Relaxed structures: amorphous Ti55Hf27Al18 oxide

A learned potential made each cell by melting and quenching, and DFT then relaxed it at 0 K.

A cell of the glass, with its volume free (Al6Hf9O65Ti19), relaxed in r2SCAN+rVV10:
99
Lattice="10.4217 0 0 0 10.4217 0 0 0 10.4217" pbc="T T T"
O 8.771 0.856 0.085
Ti 4.42 3.454 0.23
Ti 9.951 7.881 0.342
O 6.626 10.194 0.375
Ti 2.22 9.249 0.535
O 9.725 3.712 0.635
O 3.838 8.047 0.646
O 0.271 9.505 0.659
O 2.486 3.521 0.824
O 7.521 5.517 0.779
Al 5.066 9.507 0.77
O 2.246 0.51 1.286
O 10.332 6.421 1.446
O 8.473 8.39 1.522
O 7.253 2.308 1.658
O 2.752 6.148 1.74
Ti 8.077 10.213 1.745
O 5.78 8.193 1.811
Ti 8.411 3.844 1.866
O 4.691 3.284 2.047
O 4.59 0.265 2.104
Hf 7.214 6.868 2.253
O 2.293 8.744 2.36
Ti 4.063 7.426 2.483
O 9.525 0.222 2.832
Hf 2.687 3.397 2.809
Ti 1.158 6.462 2.781
Ti 2.895 0.184 2.901
O 5.373 6.112 2.963
Hf 5.82 1.783 3.145
O 6.92 0.041 3.197
O 1.456 1.839 3.169
O 9.288 3.067 3.262
O 8.087 5.326 3.328
O 1.298 4.797 3.513
Ti 10.184 1.604 3.744
O 3.776 1.815 3.844
O 4.319 8.816 3.791
O 0.117 7.58 3.864
O 7.555 8.015 4.01
O 6.43 3.455 4.194
O 3.669 4.448 4.232
Al 5.328 4.851 4.19
O 2.685 6.933 4.204
Ti 9.161 7.796 4.921
Hf 6.031 9.142 4.904
O 2.355 10.212 4.89
Al 7.749 4.866 5.046
Al 2.406 5.365 5.103
Al 2.999 8.474 5.093
O 5.417 0.584 5.379
O 6.158 5.655 5.544
O 0.081 1.346 5.56
O 7.844 1.255 5.739
Ti 3.515 1.542 5.737
O 8.748 6.291 5.93
O 8.805 3.826 6.016
O 2.628 3.022 6.119
O 0.946 5.231 6.061
O 4.457 8.343 6.095
O 9.585 8.9 6.277
O 1.787 8.233 6.42
O 3.511 5.596 6.515
O 4.964 2.597 6.615
O 6.874 8.25 6.563
Hf 0.899 10.132 6.614
Al 6.371 1.462 6.746
Ti 9.049 2.082 6.778
Ti 9.996 5.007 7.085
Hf 5.158 6.807 7.169
O 2.831 0.627 7.281
Ti 3.901 3.946 7.358
O 9.828 0.64 7.804
Hf 8.285 7.471 7.811
O 7.597 2.165 8.015
O 5.383 4.866 8.004
O 10.357 6.723 7.994
O 10.351 3.48 8.066
O 5.67 0.632 8.218
Ti 1.593 7.57 8.152
O 8.235 5.436 8.401
O 3.461 7.229 8.524
O 1.13 9.386 8.541
Ti 3.964 0.981 8.804
O 6.423 7.097 8.806
O 3.391 2.953 8.868
O 1.926 5.221 9.266
O 8.99 8.534 9.331
Ti 6.74 5.289 9.429
Ti 10.238 0.252 9.553
O 1.021 1.531 9.732
Hf 6.907 1.595 9.858
Hf 0.911 3.511 9.861
O 3.728 9.958 9.856
O 6.328 3.542 9.985
Ti 3.091 6.293 10.195
O 1.451 7.575 10.162
O 4.865 1.672 10.378
O 4.639 5.349 10.404

A cell of the glass, with its volume free (Al6Hf9O65Ti19), relaxed in r2SCAN+rVV10:
99
Lattice="10.394 0 0 0 10.394 0 0 0 10.394" pbc="T T T"
O 0.386 3.412 0.18
O 2.906 5.11 0.204
Ti 6.65 7.97 0.193
O 7.084 9.744 0.158
O 4.21 0.372 0.415
Hf 3.232 7.188 0.405
O 7.941 3.746 0.637
Ti 1.08 4.966 0.571
O 9.002 0.759 1.031
O 6.459 1.715 1.019
Ti 10.339 7.783 0.975
O 4.93 8.339 0.958
Al 2.749 1.052 1.091
O 5.266 4.013 1.136
Ti 8.15 5.536 1.161
O 6.497 6.347 1.253
O 8.425 7.699 1.311
Ti 5.74 0.149 1.51
O 1.823 8.203 1.644
Ti 8.353 2.227 1.715
O 2.925 2.625 1.704
O 10.131 5.934 1.682
Ti 3.73 4.382 1.848
O 3.975 6.319 2.132
O 1.67 4.684 2.327
O 10.091 8.938 2.547
O 2.183 0.408 2.59
O 6.493 9.019 2.617
O 9.848 2.657 2.796
Ti 5.347 7.395 2.876
O 8.277 4.942 2.954
Ti 1.346 9.229 3.222
O 5.135 0.765 3.285
O 7.676 1.81 3.423
Hf 10.351 4.577 3.437
Hf 8.242 8.423 3.406
Ti 2.514 2.274 3.595
O 3.841 3.61 3.705
O 4.149 8.578 3.815
O 6.782 6.94 3.994
O 9.225 6.83 4.425
O 1.067 2.954 4.453
O 1.471 7.867 4.524
O 8.582 9.961 4.509
O 0.746 0.05 4.628
Hf 9.505 1.398 4.58
O 4.418 6.033 4.606
O 6.357 4.028 4.744
Al 4.3 10.191 4.656
Hf 6.267 1.843 4.844
Ti 7.684 5.259 4.797
O 3.164 1.222 4.894
O 1.044 5.407 5.036
O 9.185 4.158 5.192
Ti 4.447 4.353 5.36
Hf 3.298 7.46 5.391
Ti 0.135 6.964 5.644
O 5.796 10.349 5.687
O 3.17 9.452 5.924
O 7.941 1.741 5.969
O 4.948 2.623 6.236
O 2.772 3.909 6.171
Ti 1.756 0.42 6.274
O 0.144 1.77 6.408
Hf 0.689 3.857 6.475
O 7.483 5.854 6.73
O 5.058 7.699 6.754
O 9.875 8.105 6.871
O 4.707 4.997 7.153
O 2.374 7.307 7.22
O 10.39 5.742 7.315
Hf 6.406 9.318 7.349
O 3.103 1.14 7.635
Ti 3.593 2.911 7.627
O 1.116 9.894 7.593
Ti 8.507 1.787 7.771
O 9.271 3.571 7.875
Ti 5.837 6.063 7.971
Ti 8.716 5.272 8.133
Al 3.837 8.118 8.068
O 7.989 10.241 8.113
O 1.657 3.229 8.216
Hf 0.777 8.093 8.381
O 4.81 9.693 8.391
O 7.12 2.212 8.768
O 6.885 7.734 8.752
O 9.776 1.23 9.048
O 6.703 4.859 9.029
Al 3.364 0.136 9.149
O 4.554 2.952 9.17
O 4.46 6.844 9.167
O 2.702 8.801 9.328
Al 0.798 2.199 9.382
O 9.005 5.908 9.792
Al 8.758 10.309 9.846
O 9.952 8.902 9.899
O 1.94 0.99 9.972
Ti 6.163 3.24 10.022
O 1.146 6.814 10.067

A cell of the glass, with its volume free (Al6Hf10O67Ti19), relaxed in r2SCAN+rVV10:
102
Lattice="10.5802 0 0 0 10.5802 0 0 0 10.5802" pbc="T T T"
Al 2.334 0.791 0.038
O 5.975 1.049 0.234
O 7.525 5.031 0.191
O 10.566 9.693 0.218
Ti 5.511 7.535 0.545
Hf 9.704 0.837 0.838
O 2.723 5.136 0.843
Hf 1.409 3.525 0.896
Hf 9.405 5.544 0.868
O 5.004 9.281 1.026
O 2.989 2.24 1.073
O 7.224 8.206 1.259
Ti 6.616 10.31 1.437
O 2.318 10.273 1.538
O 1.703 7.458 1.571
O 5.67 3.066 1.706
Ti 6.415 4.74 1.761
O 0.42 2.015 1.903
O 5.225 6.217 1.863
O 7.978 1.162 1.963
Ti 0.509 8.65 2.032
O 0.228 4.653 2.247
Ti 3.157 6.436 2.188
O 9.607 7.412 2.184
O 8.272 4.687 2.384
Ti 3.837 9.885 2.466
O 5.243 0.631 2.573
O 10.087 10.443 2.809
Ti 8.085 7.973 3.178
O 3.898 8.066 3.161
Al 5.58 2.304 3.338
O 7.333 9.714 3.273
O 2.731 5.39 3.509
Al 0.593 1.42 3.567
Ti 8.29 0.727 3.747
Ti 9.599 4.063 3.652
O 5.978 4.205 3.701
O 7.04 6.732 3.822
O 0.94 8.492 3.834
O 9.593 2.246 3.96
O 1.966 2.505 4.133
O 3.651 10.228 4.269
O 6.942 1.752 4.463
Al 1.992 4.215 4.58
O 4.543 2.223 4.773
O 1.096 0.351 4.909
O 8.36 4.623 4.915
O 8.949 8.188 4.906
O 0.29 4.544 4.955
Ti 6.47 5.325 5.042
Ti 0.059 9.381 5.126
Hf 4.214 8.442 5.238
O 9.098 0.026 5.361
O 4.954 6.332 5.441
Hf 2.969 1.135 5.542
O 6.122 8.683 5.907
O 2.955 4.374 6.084
Ti 5.951 2.193 6.169
O 2.794 7.32 6.161
Ti 7.72 8.013 6.398
O 6.235 3.936 6.472
Hf 9.418 4.812 6.622
O 3.409 9.809 6.638
Al 3.756 5.876 6.693
O 7.537 6.215 6.746
O 10.364 6.56 6.742
Al 9.026 1.033 6.753
O 9.531 2.673 6.793
O 0.639 9.089 6.844
O 7.292 1.175 7.107
O 4.544 1.441 7.09
O 1.971 1.964 7.149
Ti 1.238 7.277 7.374
Ti 2.23 3.637 7.686
O 0.563 4.201 7.828
O 8.292 8.722 7.994
O 4.823 5.559 8.09
O 2.448 5.9 8.143
Ti 4.063 10.533 8.223
O 9.825 0.544 8.26
O 8.548 4.331 8.402
O 5.679 10.022 8.662
Hf 10.011 2.76 8.825
Hf 6.626 4.836 8.807
Ti 0.496 9.631 8.872
O 6.152 2.833 8.987
O 0.816 7.87 9.017
Hf 7.08 0.94 9.164
O 2.163 10.126 9.187
O 2.968 3.662 9.401
O 3.759 1.155 9.591
Ti 3.554 5.591 9.648
O 6.491 7.17 9.566
Ti 7.994 8.24 9.787
O 0.828 1.776 10.119
O 8.63 2.023 10.096
O 9.222 7.069 10.141
O 10.461 4.235 10.332
O 5.163 4.726 10.395
O 3.836 7.228 10.421
Hf 4.679 2.691 10.524
O 7.961 10.113 10.47

A cell of the glass, with its volume free (Al6Hf9O65Ti19), relaxed in r2SCAN+rVV10:
99
Lattice="10.3774 0 0 0 10.3774 0 0 0 10.3774" pbc="T T T"
Ti 3.426 9.819 0.063
O 0.116 0.043 0.263
O 4.219 3.43 0.274
O 1.614 2.697 0.508
O 2.514 8.045 0.478
O 6.371 6.179 0.556
O 0.857 5.595 0.781
Hf 6.202 1.909 1.093
O 7.061 3.804 1.124
Ti 9.61 8.993 1.198
O 7.898 0.944 1.488
O 2.769 0.154 1.565
O 3.383 5.706 1.678
Ti 1.893 6.896 1.72
Ti 1.025 1.2 1.784
O 5.415 0.075 1.904
Hf 2.923 3.721 1.914
Hf 9.884 4.317 1.915
O 9.911 2.305 1.996
Al 6.826 5.31 1.985
O 8.056 8.667 2.143
O 0.115 7.738 2.281
O 4.576 2.581 2.418
O 8.494 5.734 2.435
O 5.181 7.743 2.359
O 0.231 10.256 2.877
O 2.146 2.012 3.008
Ti 6.204 9.077 2.965
Ti 8.392 1.591 3.116
O 1.135 4.469 3.09
O 6.682 2.262 3.227
Hf 3.983 0.767 3.273
O 5.809 5.135 3.374
Ti 4.17 6.428 3.367
O 2.511 7.304 3.375
Hf 8.915 7.313 3.603
O 8.825 3.515 3.787
O 3.54 4.43 3.897
Ti 5.46 3.367 4.193
O 7.086 7.759 4.225
O 8.096 0.175 4.261
O 5.195 9.778 4.323
O 2.758 9.961 4.369
Ti 0.993 9.635 4.551
O 4.404 2.007 4.907
O 4.55 7.346 4.922
O 9.905 8.45 5.03
Ti 1.999 4.188 5.08
O 9.133 5.965 5.198
Ti 8.739 4.155 5.49
O 0.279 0.495 5.634
O 6.754 3.364 5.579
O 1.579 5.807 5.701
Ti 3.681 8.901 5.829
O 2.01 2.395 5.894
O 0.096 3.781 5.867
Ti 6.351 7.454 5.903
O 1.785 8.539 6.004
Hf 8.724 10.173 6.131
O 8.843 1.957 6.328
O 3.612 4.21 6.371
O 5.983 5.817 6.392
Al 0.328 2.108 6.483
Hf 0.372 7.105 6.502
Al 3.612 1.927 6.571
O 7.915 8.311 6.679
O 5.466 8.788 6.787
O 3.726 0.075 6.885
Ti 7.188 2.462 7.245
O 3.622 7.305 7.225
Ti 4.382 5.483 7.315
O 7.326 0.484 7.449
O 5.306 1.877 7.369
O 8.107 3.982 7.685
O 9.405 6.42 7.938
O 9.838 9.367 7.864
Hf 5.564 10.241 8.146
O 0.515 1.619 8.247
O 3.064 2.436 8.319
O 5.471 4.367 8.403
O 1.237 7.119 8.442
Ti 8.412 7.998 8.511
O 0.957 4.356 8.607
O 7.021 6.659 8.694
Ti 2.985 7.351 8.947
Al 0.529 10.329 8.909
Al 1.541 2.804 9.117
Ti 4.702 2.803 9.098
O 3.546 5.735 9.115
O 2.261 9.938 9.121
O 6.714 2.502 9.416
Ti 0.133 5.696 9.357
O 7.043 9.057 9.395
Hf 7.247 4.653 9.498
O 4.618 8.505 9.528
O 4.792 0.813 9.871
Al 6.115 7.594 9.928
O 9.437 7.889 10.162
O 9.14 4.714 10.257

A cell of the glass, with its volume free (Al6Hf9O63Ti18), relaxed in r2SCAN+rVV10:
96
Lattice="10.2911 0 0 0 10.2911 0 0 0 10.2911" pbc="T T T"
O 7.021 1.68 0.008
Hf 8.467 5.504 0.221
O 7.364 9.209 0.152
O 9.375 7.386 0.287
O 4.714 8.261 0.261
O 9.646 2.169 0.464
Ti 6.075 3.366 0.492
Ti 2.791 7.753 0.644
O 1.258 8.73 0.575
O 2.015 3.536 0.834
O 6.944 6.707 0.752
O 4.397 0.713 1.017
Ti 2.949 1.789 1.069
Ti 5.854 9.842 1.065
Al 8.455 1.171 1.404
O 9.355 9.923 1.549
Al 5.532 7.065 1.642
O 7.678 3.854 1.662
O 3.948 6.432 1.937
Hf 8.264 8.11 1.861
O 5.122 4.098 1.979
O 1.609 0.972 2.074
Ti 0.824 9.499 2.121
O 8.847 6.039 2.227
O 6.9 0.546 2.301
Hf 2.968 4.614 2.259
O 1.623 6.25 2.31
O 5.971 8.601 2.421
O 2.774 8.627 2.505
O 10.189 8.06 2.945
O 3.106 2.675 2.967
O 8.769 1.686 3.134
Al 8.82 3.413 3.07
O 0.105 4.154 3.142
Ti 0.035 5.967 3.236
O 6.362 6.365 3.19
Al 6.304 4.617 3.298
Ti 2.917 7.222 3.691
Ti 1.965 1.527 3.9
O 8.015 8.75 3.931
O 1.005 10.086 4.077
Ti 7.426 0.414 4.182
O 2.796 5.288 4.22
O 7.683 3.966 4.282
Ti 6.3 7.675 4.625
O 3.299 0.571 4.845
O 5.299 4.409 4.788
O 9.743 6.565 4.91
O 4.404 7.157 4.857
O 6.288 1.626 4.984
O 1.761 7.891 4.957
Hf 9.883 8.723 4.972
O 0.933 2.368 5.11
O 6.007 9.512 5.216
O 8.875 0.313 5.446
Al 2.277 9.502 5.478
Ti 3.858 5.338 5.814
O 7.093 6.824 5.876
Hf 6.609 3.449 6.01
Hf 4.824 0.512 6.229
O 3.126 3.603 6.199
O 0.941 10.001 6.54
Ti 1.303 3.243 6.672
O 0.354 4.73 6.78
Hf 9.114 6.152 6.777
O 9.116 8.257 6.782
O 3.514 9.246 6.814
O 7.724 4.681 7.07
O 2.823 6.083 7.133
Ti 9.433 0.689 7.221
O 5.589 2.133 7.348
O 5.153 4.564 7.323
O 8.088 2.075 7.375
O 3.203 1.459 7.519
O 0.406 2.04 7.896
Ti 3.891 3.136 8.027
Al 6.482 5.625 8.094
O 5.39 7.032 8.137
O 7.958 10.092 8.069
O 0.245 6.936 8.201
O 5.464 10.114 8.239
Hf 1.908 0.013 8.347
Ti 6.882 1.185 8.482
O 2.164 3.788 8.493
Ti 1.567 5.742 8.474
Ti 4.551 8.501 8.47
O 7.989 6.555 8.597
O 10.249 9.964 8.782
Hf 8.944 8.415 8.915
O 2.818 8.699 9.132
O 6.726 4.546 9.59
O 10.183 4.637 9.64
Ti 0.639 2.947 9.837
O 4.51 2.997 9.829
O 1.986 1.344 9.874
O 2.46 6.208 9.984

A cell of the glass, with its volume free (Al6Hf9O63Ti18), relaxed in r2SCAN+rVV10:
96
Lattice="10.3193 0 0 0 10.3193 0 0 0 10.3193" pbc="T T T"
O 4.987 6.278 0.028
O 0.582 5.485 0.119
Ti 0.39 0.951 0.245
Al 9.423 4.326 0.28
Al 4.545 9.31 0.437
O 4.78 0.772 0.49
O 9.422 2.537 0.48
Ti 2.11 6.634 0.717
Ti 4.708 4.567 0.808
O 8.84 7.575 0.84
Hf 6.907 6.677 0.936
O 1.873 0.928 0.967
O 3.133 8.344 0.974
Hf 7.816 1.331 1.069
O 5.895 8.438 1.282
O 6.399 2.76 1.58
O 3.142 5.506 1.61
O 9.521 0.235 1.67
O 3.907 3.272 1.894
O 8.909 4.773 1.983
O 6.088 5.154 2.002
O 1.128 7.432 2.066
O 1.138 4.062 2.353
O 6.68 0.277 2.542
Hf 4.894 1.598 2.532
Al 7.332 3.98 2.567
Ti 9.562 7.184 2.599
O 4.246 10.017 2.828
O 7.591 7.072 2.981
Hf 2.682 8.664 3
Ti 2.708 4.062 3.122
Ti 5.903 8.963 3.111
O 8.347 2.532 3.171
Al 10.049 0.138 3.374
O 0.351 1.853 3.632
O 4.428 7.781 3.641
O 9.815 8.617 3.642
Hf 9.959 3.879 3.69
O 3.32 2.183 3.846
O 1.541 10.147 3.772
O 10.06 6.053 4.045
O 7.673 4.556 4.24
O 5.872 2.163 4.296
O 3.226 5.377 4.397
Ti 1.818 1.486 4.645
O 8.846 0.381 4.743
O 1.579 3.614 4.8
Ti 7.476 6.318 4.822
O 2.193 7.75 4.797
O 6.715 8.676 4.758
Hf 7.854 2.164 5.206
O 5.668 6.072 5.184
Al 3.979 6.932 5.173
Ti 0.421 7.476 5.365
O 9.506 3.314 5.693
O 8.702 7.471 5.69
Ti 8.139 9.28 5.739
O 3.785 0.487 5.807
Ti 5.028 1.837 5.923
Ti 2.558 4.557 6.068
O 6.697 0.602 6.168
O 4.082 3.428 6.273
O 1.07 1.4 6.363
O 1.079 6.147 6.419
O 0.115 9.069 6.411
Ti 5.68 4.719 6.534
O 6.512 3.051 6.595
O 7.617 5.386 6.585
O 4.494 8.132 6.606
O 3.763 5.861 6.791
Ti 4.137 9.752 7.339
O 8.712 1.637 7.356
Ti 10.25 2.802 7.413
O 1.564 3.952 7.558
O 7.958 9.359 7.595
Ti 0.812 10.286 7.641
O 2.445 9.681 7.887
O 5.091 1.068 7.983
Ti 7.264 0.833 8.097
O 5.83 5.387 8.175
O 9.455 6.867 8.348
Hf 0.779 5.665 8.39
Ti 7.851 5.76 8.381
O 9.547 4.238 8.54
Hf 4.461 6.913 8.482
O 0.612 1.641 8.728
O 4.685 8.873 9.045
O 2.496 6.641 9.108
O 7.067 7.321 9.163
Hf 8.757 8.562 9.37
O 0.168 9.605 9.351
Al 5.143 1.963 9.545
O 6.912 2.07 9.473
O 4.477 3.549 9.672
O 7.737 10.222 9.896
O 7.798 5.06 10.111
